Relaxed point defects in Bi6WO12 (R-3)

Each is one defect in a periodic cell, named by the atoms that it adds and removes. Nearby atoms may have rearranged, and its site needn't be the most stable one. Unless it was free, the lattice is the bulk crystal's, which may come from another functional.

O in place of one W atom (Bi24O49W3, charge +2), loosely relaxed in r2SCAN+rVV10:
76
Lattice="-5.1788 -8.9699 0 5.1788 -8.9699 0 0 -5.98 12.4191" pbc="T T T"
Bi 1.594 -10.219 0.025
Bi -2.269 -11.469 0.098
Bi 0.835 -14.185 0.162
O -1.308 -13.458 0.438
O 1.903 -12.323 0.522
O -0.729 -10.06 0.562
O 3.553 -8.186 0.715
O -4.203 -11.068 0.92
O -3.543 -7.165 1.052
O 1.595 -6.258 1.995
O -1.031 -7.357 2.05
O -0.523 -4.572 2.065
O 0.661 -13.829 2.442
O -1.898 -11.649 2.44
O 1.327 -10.483 2.597
Bi -1.511 -13.8 3.004
Bi 2.301 -12.363 2.984
Bi -0.73 -9.769 2.964
W 0.035 -5.964 3.1
Bi 1.615 -16.112 3.246
Bi -4.263 -11.199 3.157
Bi 2.98 -8.578 3.251
O 4.013 -10.504 3.354
O -0.586 -16.067 3.614
O -3.229 -9.318 3.599
O 0.658 -7.664 4.124
O -1.484 -5.793 4.249
O 1.1 -4.893 4.209
O 1.421 -12.504 5.044
O -1.241 -13.274 5.146
O -0.552 -10.547 5.12
O 3.229 -8.677 5.49
O -4.55 -10.782 5.728
O 1.299 -16.446 5.815
Bi -0.779 -15.74 6.103
Bi 3.691 -10.805 6.107
Bi -2.917 -9.4 6.099
W -0.043 -12.009 6.183
Bi 0.811 -8.137 6.217
Bi 2.873 -14.596 6.354
Bi -3.594 -13.188 6.354
O -3.245 -15.324 6.739
O -1.177 -7.436 6.71
O 4.487 -13.046 6.849
O 1.069 -10.965 7.225
O 0.355 -13.655 7.288
O -1.626 -11.724 7.277
O 1.452 -18.346 8.249
O -0.674 -16.636 8.198
O -1.161 -19.335 8.252
O -3.902 -13.41 8.799
O 3.144 -14.598 8.877
Bi 4.364 -12.724 9.089
Bi -1.541 -7.761 9.246
O 0.6 -7.677 9.221
W -0.037 -18.007 9.326
Bi -2.849 -15.324 9.295
Bi 0.725 -14.039 9.425
Bi -2.348 -11.513 9.426
Bi 1.498 -10.063 9.35
O 1.817 -12.222 9.802
O -0.653 -10.125 9.91
O -1.353 -13.392 9.965
O 0.401 -19.593 10.407
O -1.712 -17.666 10.422
O 0.909 -16.832 10.42
O 3.603 -16.609 11.421
O -0.439 -21.967 11.601
O -2.797 -15.229 11.56
O 1.466 -10.07 11.715
O -2.225 -11.63 11.833
O 0.437 -13.623 11.972
Bi -0.689 -9.503 12.236
O 4.649 -14.203 12.278
Bi 2.171 -12.187 12.274
Bi -1.654 -13.645 12.384

O in place of one W atom (Bi24O49W3, charge +4), loosely relaxed in r2SCAN+rVV10:
76
Lattice="-5.1788 -8.9699 0 5.1788 -8.9699 0 0 -5.98 12.4191" pbc="T T T"
Bi -2.247 -11.463 0.135
Bi 0.9 -14.195 0.201
O -1.265 -13.413 0.471
O 1.931 -12.32 0.603
O -0.687 -10.04 0.57
O 3.542 -8.296 0.682
O -4.204 -11.11 0.961
O -3.438 -7.207 1.212
O -0.89 -7.499 1.978
O -0.72 -4.691 2.032
O 1.572 -6.088 2.1
O -1.874 -11.639 2.443
O 0.776 -13.928 2.571
O 1.403 -10.415 2.674
Bi -1.399 -13.764 2.99
Bi 2.374 -12.355 3.013
Bi -0.669 -9.736 2.972
W -0.012 -6.045 3.016
Bi -4.235 -11.146 3.175
Bi 2.951 -8.636 3.248
Bi 1.527 -16.116 3.275
O 4.071 -10.472 3.252
O -0.539 -16.09 3.436
O -3.184 -9.21 3.569
O -1.985 -6.067 3.998
O 0.538 -7.697 4.119
O 0.439 -5.008 4.453
O -1.21 -13.318 5.145
O 1.451 -12.503 5.077
O -0.558 -10.565 5.178
O 3.176 -8.642 5.442
O 1.313 -16.338 5.548
O -4.566 -10.672 5.699
Bi -2.921 -9.311 6.085
Bi -0.847 -15.652 6.195
W -0.03 -12.02 6.178
Bi 3.687 -10.733 6.154
Bi 0.792 -8.102 6.232
Bi 2.813 -14.549 6.267
Bi -3.687 -13.157 6.406
O -3.196 -15.29 6.736
O -1.221 -7.405 6.679
O 4.423 -12.921 6.918
O 0.465 -13.789 7.23
O -1.595 -11.889 7.317
O 1.06 -11.035 7.291
O 1.386 -18.119 8.159
O -1.155 -19.21 8.267
O -0.768 -16.441 8.267
O -3.903 -13.388 8.715
O 3.178 -14.595 8.879
Bi 4.359 -12.747 9.103
O 0.611 -7.742 9.1
Bi -1.537 -7.773 9.202
W -0.041 -17.951 9.348
Bi -2.82 -15.362 9.321
Bi 0.791 -14.096 9.409
Bi -2.287 -11.569 9.433
Bi 1.517 -10.054 9.351
O 1.919 -12.234 9.88
O -0.616 -10.183 9.94
O -1.321 -13.456 9.968
O 0.465 -19.411 10.399
O -1.703 -17.58 10.441
O 0.929 -16.681 10.387
O 3.643 -16.642 11.386
O -0.373 -22.095 11.642
O -2.835 -15.235 11.613
O 1.5 -10.069 11.719
O -2.211 -11.75 11.826
O 0.524 -13.639 11.943
Bi 2.2 -12.15 12.203
Bi -0.67 -9.523 12.227
O 4.673 -14.288 12.342
Bi 1.658 -16.21 12.408
Bi -1.561 -13.739 12.359

O in place of one W atom (Bi24O49W3, charge -2), loosely relaxed in r2SCAN+rVV10:
76
Lattice="-5.1788 -8.9699 0 5.1788 -8.9699 0 0 -5.98 12.4191" pbc="T T T"
Bi -2.397 -11.301 0.067
Bi 2.263 -6.51 0.064
Bi 0.938 -13.978 0.188
Bi 1.519 -10.021 0.274
O -1.373 -14.184 0.677
O 2.309 -12.132 0.752
O -0.855 -9.852 0.771
O -3.767 -7.027 0.909
O 0.761 -2.061 0.943
O 2.788 -8.384 1.166
O -0.623 -4.424 2.021
O -1.111 -7.157 2.126
O 1.499 -6.156 2.075
O 0.637 -13.608 2.542
O -1.901 -11.622 2.611
O 1.234 -10.38 2.591
Bi -1.52 -13.77 3.017
Bi 2.361 -12.276 3.042
Bi -0.87 -9.724 3.011
Bi 1.509 -16.055 3.094
Bi -4.379 -11.131 3.086
O -3.321 -9.231 3.228
W -0.081 -5.956 3.164
Bi 2.812 -8.485 3.303
O 3.93 -10.328 3.411
O -0.652 -16.063 3.525
O -1.612 -5.516 4.188
O 1.026 -4.708 4.201
O 0.388 -7.408 4.294
O -1.1 -13.199 5.223
O 1.586 -12.548 5.232
O -0.272 -10.526 5.156
O 1.303 -16.501 5.683
O -4.52 -10.758 5.705
O 3.315 -8.63 5.844
Bi 3.705 -10.743 6.117
Bi -2.872 -9.403 6.111
Bi -0.707 -15.776 6.174
W 0.036 -12.006 6.228
Bi 2.796 -14.524 6.339
Bi -3.652 -13.173 6.263
Bi 0.817 -8.143 6.391
O -3.268 -15.275 6.587
O 4.524 -13.122 6.758
O -1.276 -7.549 6.805
O -1.501 -11.644 7.286
O 1.203 -10.914 7.343
O 0.514 -13.642 7.368
O -1.009 -19.301 8.164
O 1.763 -18.338 8.174
O -0.316 -16.53 8.196
O 3.167 -14.633 8.661
O 0.689 -7.75 8.825
O -3.918 -13.545 8.901
Bi 4.394 -12.754 9.072
Bi -1.508 -7.787 9.127
Bi -2.769 -15.358 9.23
W 0.084 -18.039 9.344
Bi -2.272 -11.525 9.417
Bi 0.821 -14.17 9.477
Bi 1.53 -10.271 9.453
O -0.605 -10.126 9.676
O -1.242 -13.441 9.837
O 1.976 -12.363 9.841
O 0.499 -19.689 10.219
O -1.449 -17.693 10.295
O 1.214 -17.046 10.407
O 3.67 -15.808 11.342
O 4.055 -13.521 11.297
O -2.972 -15.476 11.357
O 4.566 -14.767 11.733
O -2.077 -11.453 11.79
O 0.634 -13.706 11.931
O 1.265 -10.652 11.868
Bi -1.716 -13.657 12.335
Bi -0.681 -9.648 12.394

O in place of one W atom (Bi24O49W3, charge -4), loosely relaxed in r2SCAN+rVV10:
76
Lattice="-5.1788 -8.9699 0 5.1788 -8.9699 0 0 -5.98 12.4191" pbc="T T T"
Bi -2.348 -11.393 0.061
Bi 1.605 -10.162 0.072
O 1.641 -12.441 0.615
O -1.216 -13.77 0.655
O -0.704 -9.854 0.658
O -3.69 -7.149 0.732
O 2.944 -8.475 1.03
O 0.75 -2.191 0.999
O 0.618 -17.015 1.386
O 1.482 -6.233 2.048
O -1.095 -7.155 2.104
O -0.567 -4.423 2.194
O -1.855 -11.613 2.57
O 1.256 -10.488 2.61
O 0.611 -13.922 2.759
Bi 2.193 -12.459 2.935
Bi -1.541 -13.751 2.996
Bi -0.804 -9.726 2.963
W -0.05 -5.982 3.091
Bi -4.378 -11.258 3.162
Bi 2.784 -8.615 3.161
Bi 1.419 -16.201 3.298
O 3.969 -10.417 3.501
O -3.252 -9.396 3.631
O -0.761 -16.118 3.71
O 0.475 -7.519 4.234
O 1.086 -4.793 4.24
O -1.645 -5.659 4.258
O -1.215 -13.084 5.11
O 1.507 -12.396 5.062
O -0.419 -10.367 5.107
O 1.22 -16.472 5.66
O -4.526 -10.826 5.783
O 3.236 -8.656 5.815
Bi -0.858 -15.741 6.035
Bi 3.675 -10.756 6.092
Bi -2.876 -9.43 6.078
W -0.012 -11.943 6.17
Bi 2.9 -14.553 6.289
Bi -3.668 -13.197 6.274
Bi 0.749 -8.182 6.279
O -3.302 -15.321 6.649
O 4.535 -13.185 6.668
O -1.262 -7.439 6.695
O 0.316 -13.491 7.219
O -1.571 -11.465 7.18
O 1.16 -10.859 7.187
O -0.477 -16.439 8.141
O -1.076 -19.168 8.165
O 1.564 -18.302 8.169
O -3.908 -13.534 8.934
O 0.642 -7.782 9.019
O 3.338 -14.642 9.094
W -0.01 -17.901 9.223
Bi -2.841 -15.389 9.236
Bi 4.397 -12.74 9.219
Bi -1.524 -7.837 9.312
Bi 0.862 -14.176 9.354
Bi -2.333 -11.553 9.373
Bi 1.537 -10.173 9.401
O 1.945 -12.314 9.698
O -1.199 -13.425 9.803
O -0.641 -10.199 9.785
O 0.552 -19.476 10.298
O -1.559 -17.691 10.273
O 1.033 -16.734 10.29
O -0.633 -21.759 11.378
O 3.739 -16.719 11.449
O -2.858 -15.393 11.401
O 0.818 -14.045 11.607
O -2.414 -11.652 11.637
O 1.398 -10.2 11.642
Bi -1.46 -13.804 12.159
Bi 0.727 -20.204 12.298
Bi 2.48 -12.556 12.33
Bi -0.606 -9.604 12.32

O in place of one W atom (Bi24O49W3, charge -6), loosely relaxed in r2SCAN+rVV10:
76
Lattice="-5.1788 -8.9699 0 5.1788 -8.9699 0 0 -5.98 12.4191" pbc="T T T"
Bi 0.749 -14.188 0.008
Bi -2.404 -11.483 0.079
Bi 1.666 -10.141 0.095
O -1.441 -13.618 0.714
O 2.153 -12.342 0.731
O -0.689 -9.959 0.688
O -3.562 -7.217 0.73
O 0.698 -2.23 1.029
O 2.912 -8.467 1.062
O 0.619 -17.055 1.381
O -1.07 -7.197 2.119
O 1.502 -6.247 2.114
O -0.6 -4.479 2.156
O -1.931 -11.606 2.637
O 0.608 -13.832 2.658
O 1.258 -10.499 2.661
Bi -0.8 -9.751 2.938
Bi -1.571 -13.753 2.969
Bi 2.28 -12.439 2.97
W -0.059 -6.002 3.108
Bi 1.395 -16.216 3.22
Bi -4.389 -11.241 3.161
Bi 2.764 -8.585 3.182
O 3.953 -10.386 3.504
O -3.28 -9.373 3.643
O -0.757 -16.116 3.698
O 1.056 -4.762 4.237
O 0.463 -7.524 4.259
O -1.636 -5.668 4.27
O -1.239 -13.068 5.129
O 1.491 -12.472 5.124
O -0.398 -10.38 5.109
O 1.223 -16.466 5.671
O -4.542 -10.809 5.797
O 3.238 -8.648 5.831
Bi -0.834 -15.739 6.068
Bi 3.656 -10.758 6.106
Bi -2.88 -9.419 6.064
W -0.03 -11.959 6.174
Bi 2.877 -14.542 6.296
Bi -3.682 -13.182 6.275
Bi 0.746 -8.18 6.305
O -3.316 -15.306 6.608
O 4.516 -13.167 6.642
O -1.272 -7.442 6.672
O 0.281 -13.513 7.233
O -1.579 -11.463 7.197
O 1.169 -10.869 7.185
O 1.567 -18.286 8.131
O -0.479 -16.448 8.146
O -1.098 -19.184 8.164
O -3.923 -13.533 8.924
O 3.335 -14.631 9.01
O 0.628 -7.755 8.953
Bi -2.826 -15.38 9.226
Bi 4.383 -12.722 9.25
W 0.014 -17.944 9.25
Bi -1.536 -7.837 9.276
Bi 0.866 -14.206 9.357
Bi -2.316 -11.564 9.407
Bi 1.537 -10.156 9.384
O 1.926 -12.306 9.673
O -0.647 -10.152 9.693
O -1.206 -13.461 9.762
O 0.571 -19.485 10.245
O -1.541 -17.703 10.29
O 1.065 -16.774 10.279
O -0.734 -21.754 11.382
O 3.742 -16.67 11.4
O -2.899 -15.376 11.352
O 0.878 -14.078 11.563
O -2.199 -11.637 11.631
O 1.402 -10.228 11.591
Bi -1.503 -13.822 12.16
Bi 2.431 -12.484 12.301
Bi -0.735 -9.634 12.308

O in place of one W atom (Bi24O49W3, charge -8), loosely relaxed in r2SCAN+rVV10:
76
Lattice="-5.1788 -8.9699 0 5.1788 -8.9699 0 0 -5.98 12.4191" pbc="T T T"
Bi 0.783 -14.254 0.086
Bi -2.384 -11.493 0.095
Bi 1.611 -10.132 0.099
O -1.417 -13.511 0.584
O 2.066 -12.386 0.578
O -0.631 -9.987 0.575
O -3.5 -7.255 1.031
O 2.863 -8.334 1.05
O 0.622 -2.365 1.075
O 1.519 -6.066 2.018
O -0.751 -4.621 2.036
O -0.892 -7.312 2.076
O 0.485 -13.82 2.542
O -1.88 -11.466 2.548
O 1.402 -10.576 2.529
O 0.006 -17.948 2.707
Bi -1.648 -13.666 2.915
Bi 2.289 -12.529 2.914
Bi -0.652 -9.697 2.911
W -0.018 -5.99 3.049
Bi 1.306 -16.257 3.159
Bi -4.365 -10.936 3.183
Bi 3.079 -8.694 3.167
O -0.995 -15.784 3.78
O 3.812 -10.933 3.807
O -2.791 -9.176 3.772
O 0.644 -7.487 4.196
O -1.637 -5.798 4.209
O 0.967 -4.678 4.176
O -1.228 -13.042 5.077
O 1.533 -12.479 5.08
O -0.325 -10.369 5.083
O 1.199 -16.484 5.769
O -4.527 -10.729 5.809
O 3.31 -8.67 5.798
Bi -0.843 -15.698 6.094
W -0.004 -11.965 6.136
Bi 3.651 -10.831 6.107
Bi -2.818 -9.359 6.098
Bi 2.879 -14.57 6.231
Bi -3.69 -13.152 6.212
Bi 0.814 -8.169 6.222
O -3.303 -15.272 6.567
O 4.523 -13.172 6.574
O -1.223 -7.451 6.604
O 0.349 -13.527 7.17
O -1.548 -11.511 7.165
O 1.163 -10.87 7.166
O -1.081 -19.124 8.23
O 1.574 -18.261 8.204
O -0.491 -16.41 8.214
O -3.945 -13.507 8.849
O 3.337 -14.613 8.928
O 0.63 -7.742 8.906
Bi -2.83 -15.345 9.245
Bi 4.363 -12.71 9.245
W 0.01 -17.931 9.292
Bi -1.527 -7.813 9.269
Bi 0.827 -14.188 9.368
Bi -2.342 -11.55 9.354
Bi 1.543 -10.113 9.35
O 1.921 -12.274 9.621
O -0.654 -10.149 9.613
O -1.236 -13.445 9.653
O 0.544 -19.451 10.316
O -1.554 -17.632 10.341
O 1.081 -16.722 10.312
O -0.757 -21.872 11.344
O -3.043 -15.272 11.342
O 3.837 -16.647 11.369
O -2.231 -11.682 11.547
O 1.37 -10.163 11.53
O 0.858 -14.003 11.552
Bi -1.678 -13.76 12.259
Bi 2.404 -12.497 12.259
Bi -0.724 -9.623 12.265

O in place of one W atom (Bi24O49W3, charge +1, atomic moments summing to 0.9 μB), loosely relaxed in r2SCAN+rVV10:
76
Lattice="-5.1788 -8.9699 0 5.1788 -8.9699 0 0 -5.98 12.4191" pbc="T T T"
Bi 1.616 -10.235 0.011
Bi -2.296 -11.455 0.082
Bi 0.848 -14.192 0.188
O -1.415 -13.395 0.482
O 1.98 -12.295 0.571
O -0.766 -10.034 0.59
O 3.523 -8.313 0.699
O -4.202 -11.072 0.93
O -3.521 -7.336 1.044
O 1.607 -6.23 1.997
O -1.005 -7.314 2.08
O -0.516 -4.543 2.082
O 0.663 -13.783 2.522
O -1.883 -11.624 2.499
O 1.322 -10.478 2.622
Bi -1.495 -13.762 3.016
Bi 2.294 -12.36 2.992
Bi -0.725 -9.766 2.984
W 0.045 -5.947 3.1
Bi 1.643 -16.125 3.215
Bi -4.259 -11.199 3.16
Bi 2.999 -8.567 3.25
O 4.035 -10.467 3.325
O -0.55 -16.092 3.533
O -3.214 -9.317 3.626
O 0.674 -7.631 4.142
O 1.132 -4.863 4.209
O -1.451 -5.75 4.27
O 1.413 -12.5 5.072
O -1.261 -13.239 5.177
O -0.544 -10.522 5.152
O 3.239 -8.665 5.484
O -4.551 -10.773 5.723
O 1.307 -16.437 5.831
Bi -0.762 -15.737 6.129
Bi 3.686 -10.789 6.102
Bi -2.915 -9.39 6.1
W -0.041 -12.003 6.197
Bi 0.822 -8.127 6.213
Bi 2.876 -14.589 6.337
Bi -3.587 -13.181 6.337
O -3.242 -15.312 6.724
O -1.171 -7.435 6.689
O 4.482 -13.033 6.826
O 1.088 -10.969 7.234
O 0.349 -13.659 7.293
O -1.62 -11.7 7.313
O -1.191 -19.277 8.211
O 1.444 -18.322 8.234
O -0.68 -16.578 8.191
O -3.916 -13.42 8.808
O 3.176 -14.599 8.863
Bi 4.365 -12.735 9.069
Bi -1.548 -7.774 9.214
O 0.594 -7.689 9.208
W -0.043 -18.015 9.318
Bi -2.83 -15.333 9.28
Bi 0.726 -14.047 9.431
Bi -2.338 -11.541 9.441
Bi 1.491 -10.057 9.353
O 1.81 -12.22 9.818
O -1.341 -13.41 9.93
O -0.674 -10.123 9.894
O 0.345 -19.54 10.353
O -1.741 -17.648 10.407
O 0.89 -16.825 10.423
O 3.584 -16.632 11.387
O -0.52 -22.15 11.54
O -2.786 -15.257 11.513
O 1.428 -10.082 11.686
O -2.13 -11.666 11.869
O 0.438 -13.624 11.979
Bi -0.741 -9.547 12.226
O 4.59 -14.337 12.263
Bi 2.167 -12.146 12.267
Bi -1.641 -13.691 12.415

O in place of one W atom (Bi24O49W3, charge +3, atomic moments summing to 0.9 μB), loosely relaxed in r2SCAN+rVV10:
76
Lattice="-5.1788 -8.9699 0 5.1788 -8.9699 0 0 -5.98 12.4191" pbc="T T T"
Bi -2.264 -11.452 0.124
Bi 0.918 -14.199 0.192
O -1.312 -13.356 0.494
O 1.995 -12.307 0.638
O -0.726 -10.015 0.587
O 3.48 -8.363 0.698
O -4.201 -11.114 0.97
O -3.419 -7.266 1.209
O -0.855 -7.482 1.988
O -0.689 -4.669 2.05
O 1.594 -6.088 2.118
O -1.872 -11.62 2.493
O 0.79 -13.934 2.607
O 1.396 -10.424 2.688
Bi -1.389 -13.741 2.982
Bi 2.382 -12.358 3.009
Bi -0.67 -9.735 2.989
W 0.005 -6.044 3.024
Bi -4.231 -11.155 3.179
Bi 2.95 -8.633 3.246
Bi 1.531 -16.117 3.267
O 4.078 -10.459 3.266
O -0.538 -16.105 3.406
O -3.185 -9.216 3.58
O -1.974 -6.069 3.997
O 0.544 -7.686 4.137
O 0.462 -4.997 4.46
O -1.222 -13.29 5.15
O 1.443 -12.494 5.083
O -0.551 -10.546 5.193
O 1.307 -16.344 5.536
O 3.189 -8.64 5.451
O -4.566 -10.68 5.708
Bi 3.682 -10.731 6.14
Bi -2.92 -9.314 6.078
Bi -0.846 -15.64 6.185
W -0.027 -12.016 6.187
Bi 0.796 -8.104 6.244
Bi 2.823 -14.547 6.272
Bi -3.686 -13.157 6.399
O -3.198 -15.29 6.715
O -1.22 -7.408 6.665
O 4.426 -12.945 6.888
O 0.453 -13.769 7.232
O -1.593 -11.861 7.333
O 1.073 -11.033 7.294
O 1.383 -18.105 8.139
O -1.173 -19.174 8.239
O -0.753 -16.396 8.253
O -3.912 -13.4 8.718
O 3.188 -14.602 8.849
Bi 4.359 -12.751 9.093
O 0.605 -7.743 9.085
Bi -1.541 -7.786 9.196
W -0.047 -17.938 9.33
Bi -2.818 -15.359 9.321
Bi 0.785 -14.098 9.413
Bi -2.274 -11.586 9.446
Bi 1.519 -10.051 9.353
O 1.907 -12.227 9.897
O -0.626 -10.177 9.913
O -1.315 -13.47 9.953
O 0.441 -19.38 10.37
O -1.714 -17.556 10.423
O 0.927 -16.683 10.379
O 3.627 -16.67 11.378
O -0.491 -22.199 11.587
O -2.834 -15.226 11.599
O 1.486 -10.057 11.699
O -2.112 -11.743 11.853
O 0.538 -13.653 11.955
Bi 2.213 -12.144 12.199
Bi -0.692 -9.559 12.226
Bi 1.667 -16.222 12.402
O 4.62 -14.359 12.367
Bi -1.546 -13.744 12.376

O in place of one W atom (Bi24O49W3, charge -1, atomic moments summing to 0.9 μB), loosely relaxed in r2SCAN+rVV10:
76
Lattice="-5.1788 -8.9699 0 5.1788 -8.9699 0 0 -5.98 12.4191" pbc="T T T"
Bi -2.411 -11.306 0.071
Bi 2.157 -6.453 0.109
Bi 0.925 -13.962 0.158
Bi 1.446 -9.993 0.318
O -1.37 -14.249 0.563
O 2.269 -12.095 0.75
O -0.854 -9.828 0.77
O -3.78 -7.005 0.895
O 0.752 -2.075 0.922
O 2.772 -8.328 1.119
O -0.673 -4.405 2.022
O -1.121 -7.145 2.137
O 1.48 -6.121 2.101
O 0.629 -13.589 2.53
O -1.911 -11.592 2.599
O 1.21 -10.344 2.56
Bi -1.505 -13.737 3.035
Bi 2.352 -12.257 3.031
Bi -0.904 -9.693 3.014
Bi 1.493 -16.03 3.086
Bi -4.395 -11.108 3.081
O -3.323 -9.21 3.153
W -0.126 -5.936 3.188
O 3.911 -10.295 3.349
Bi 2.807 -8.45 3.281
O -0.666 -16.036 3.526
O -1.643 -5.486 4.198
O 0.993 -4.671 4.208
O 0.359 -7.374 4.311
O -0.233 -10.557 5.137
O -1.1 -13.227 5.207
O 1.59 -12.607 5.243
O 1.314 -16.493 5.664
O -4.52 -10.74 5.676
O 3.296 -8.637 5.843
Bi 3.716 -10.754 6.113
Bi -2.865 -9.394 6.1
Bi -0.708 -15.786 6.163
W 0.054 -12.012 6.223
Bi -3.657 -13.172 6.259
Bi 2.764 -14.514 6.372
Bi 0.842 -8.154 6.391
O -3.267 -15.274 6.581
O 4.506 -13.099 6.808
O -1.281 -7.606 6.851
O -1.485 -11.677 7.268
O 1.22 -10.948 7.344
O 0.547 -13.67 7.387
O -0.962 -19.364 8.154
O 1.834 -18.323 8.179
O -0.297 -16.573 8.178
O 3.155 -14.654 8.707
O 0.73 -7.797 8.798
O -3.906 -13.56 8.91
Bi 4.414 -12.758 9.079
Bi -1.491 -7.836 9.076
Bi -2.751 -15.373 9.212
W 0.1 -18.048 9.35
Bi -2.266 -11.547 9.405
Bi 0.83 -14.182 9.498
Bi 1.533 -10.288 9.461
O -0.596 -10.145 9.665
O -1.24 -13.454 9.866
O 1.986 -12.384 9.928
O 0.534 -19.713 10.198
O -1.435 -17.73 10.288
O 1.214 -17.07 10.418
O -2.967 -15.498 11.344
O 3.805 -15.816 11.423
O 4.197 -13.593 11.368
O 4.673 -14.814 11.734
O -2.129 -11.431 11.782
O 1.245 -10.601 11.885
O 0.608 -13.677 11.964
Bi -1.766 -13.638 12.33
Bi -0.721 -9.611 12.404

O in place of one W atom (Bi24O49W3, charge -3, atomic moments summing to 0.9 μB), loosely relaxed in r2SCAN+rVV10:
76
Lattice="-5.1788 -8.9699 0 5.1788 -8.9699 0 0 -5.98 12.4191" pbc="T T T"
Bi -2.414 -11.377 0.088
Bi 0.882 -14.005 0.249
Bi 1.462 -9.99 0.314
O -1.354 -13.821 0.747
O 2.197 -12.158 0.785
O -0.826 -9.885 0.803
O 1.365 -16.023 0.985
O 0.755 -2.071 0.964
O 2.843 -8.466 1.167
O -0.621 -4.426 2
O -1.101 -7.151 2.121
O 1.499 -6.152 2.057
O 0.663 -13.647 2.595
O 1.215 -10.377 2.619
O -1.934 -11.602 2.683
Bi -1.54 -13.759 2.989
Bi 2.364 -12.274 3.041
Bi -0.892 -9.713 3.04
Bi 1.511 -16.046 3.125
Bi -4.387 -11.138 3.101
W -0.073 -5.946 3.14
O -3.337 -9.239 3.283
Bi 2.8 -8.483 3.275
O -0.641 -16.084 3.538
O 3.92 -10.317 3.462
O -1.581 -5.489 4.204
O 1.045 -4.694 4.183
O 0.389 -7.4 4.278
O 1.558 -12.549 5.228
O -0.312 -10.52 5.161
O -1.14 -13.189 5.256
O 1.289 -16.505 5.731
O -4.539 -10.765 5.719
O 3.289 -8.631 5.89
Bi 3.677 -10.742 6.113
Bi -2.891 -9.418 6.103
Bi -0.722 -15.781 6.177
Bi -3.625 -13.163 6.242
W 0.017 -12.009 6.236
Bi 2.783 -14.517 6.336
Bi 0.818 -8.152 6.357
O -3.281 -15.271 6.554
O 4.518 -13.117 6.774
O -1.288 -7.552 6.794
O -1.515 -11.632 7.309
O 1.191 -10.888 7.305
O 0.499 -13.631 7.364
O -1.004 -19.328 8.158
O 1.764 -18.34 8.174
O -0.345 -16.541 8.2
O 3.179 -14.631 8.666
O 0.672 -7.743 8.793
O -3.911 -13.541 8.868
Bi 4.401 -12.757 9.045
Bi -1.514 -7.806 9.076
Bi -2.759 -15.367 9.22
W 0.084 -18.049 9.356
Bi 1.526 -10.238 9.435
Bi 0.803 -14.17 9.499
Bi -2.272 -11.526 9.452
O -0.622 -10.09 9.647
O -1.268 -13.473 9.818
O 1.932 -12.347 9.758
O 0.519 -19.685 10.205
O -1.457 -17.747 10.307
O 1.2 -17.024 10.391
O 3.78 -15.846 11.332
O -2.955 -15.519 11.323
O 4.311 -13.625 11.294
O 4.732 -14.877 11.676
O -1.956 -11.481 11.784
O 1.261 -10.475 11.786
O 0.574 -13.778 11.898
Bi -1.685 -13.681 12.324
Bi 2.299 -12.428 12.416
Bi -0.71 -9.637 12.359

O in place of one W atom (Bi24O49W3, charge -5, atomic moments summing to 0.9 μB), loosely relaxed in r2SCAN+rVV10:
76
Lattice="-5.1788 -8.9699 0 5.1788 -8.9699 0 0 -5.98 12.4191" pbc="T T T"
Bi -2.377 -11.444 0.056
Bi 1.656 -10.157 0.071
O -1.343 -13.657 0.672
O 1.897 -12.349 0.657
O -0.669 -9.934 0.654
O -3.642 -7.338 0.753
O 0.729 -2.201 1.019
O 2.943 -8.435 1.055
O 0.617 -17.157 1.401
O -1.068 -7.166 2.074
O 1.5 -6.215 2.089
O -0.596 -4.44 2.168
O -1.891 -11.602 2.609
O 1.27 -10.47 2.641
O 0.612 -13.871 2.71
Bi 2.23 -12.43 2.941
Bi -0.795 -9.737 2.937
Bi -1.551 -13.737 2.972
W -0.06 -5.983 3.088
Bi -4.384 -11.253 3.164
Bi 2.769 -8.579 3.173
Bi 1.42 -16.215 3.297
O 3.966 -10.387 3.508
O -3.249 -9.38 3.639
O -0.748 -16.108 3.693
O 0.46 -7.522 4.228
O -1.66 -5.686 4.249
O 1.052 -4.766 4.238
O -1.228 -13.067 5.125
O 1.483 -12.411 5.086
O -0.428 -10.366 5.104
O 1.224 -16.472 5.647
O -4.531 -10.815 5.792
O 3.248 -8.645 5.831
Bi -0.845 -15.738 6.066
Bi 3.67 -10.757 6.097
Bi -2.864 -9.441 6.088
W -0.029 -11.943 6.172
Bi 2.891 -14.541 6.3
Bi -3.676 -13.186 6.281
Bi 0.741 -8.183 6.281
O -3.309 -15.315 6.599
O 4.526 -13.172 6.631
O -1.275 -7.441 6.667
O 0.302 -13.486 7.241
O -1.571 -11.454 7.213
O 1.157 -10.849 7.188
O -0.448 -16.442 8.15
O -1.072 -19.17 8.171
O 1.575 -18.314 8.17
O -3.929 -13.546 8.932
O 3.325 -14.632 9.002
O 0.622 -7.778 8.951
Bi -2.832 -15.403 9.207
Bi 4.38 -12.725 9.241
W 0.009 -17.931 9.258
Bi -1.548 -7.838 9.278
Bi 0.849 -14.177 9.36
Bi -2.317 -11.564 9.43
Bi 1.531 -10.162 9.387
O 1.926 -12.303 9.682
O -0.646 -10.166 9.745
O -1.227 -13.475 9.774
O 0.572 -19.458 10.328
O -1.548 -17.706 10.286
O 1.051 -16.741 10.299
O -2.882 -15.414 11.343
O -0.738 -21.793 11.37
O 3.757 -16.683 11.408
O 0.78 -13.997 11.603
O 1.381 -10.192 11.617
O -2.206 -11.684 11.667
Bi -1.461 -13.842 12.156
Bi 2.45 -12.499 12.325
Bi -0.673 -9.616 12.313
Bi 0.753 -20.198 12.409
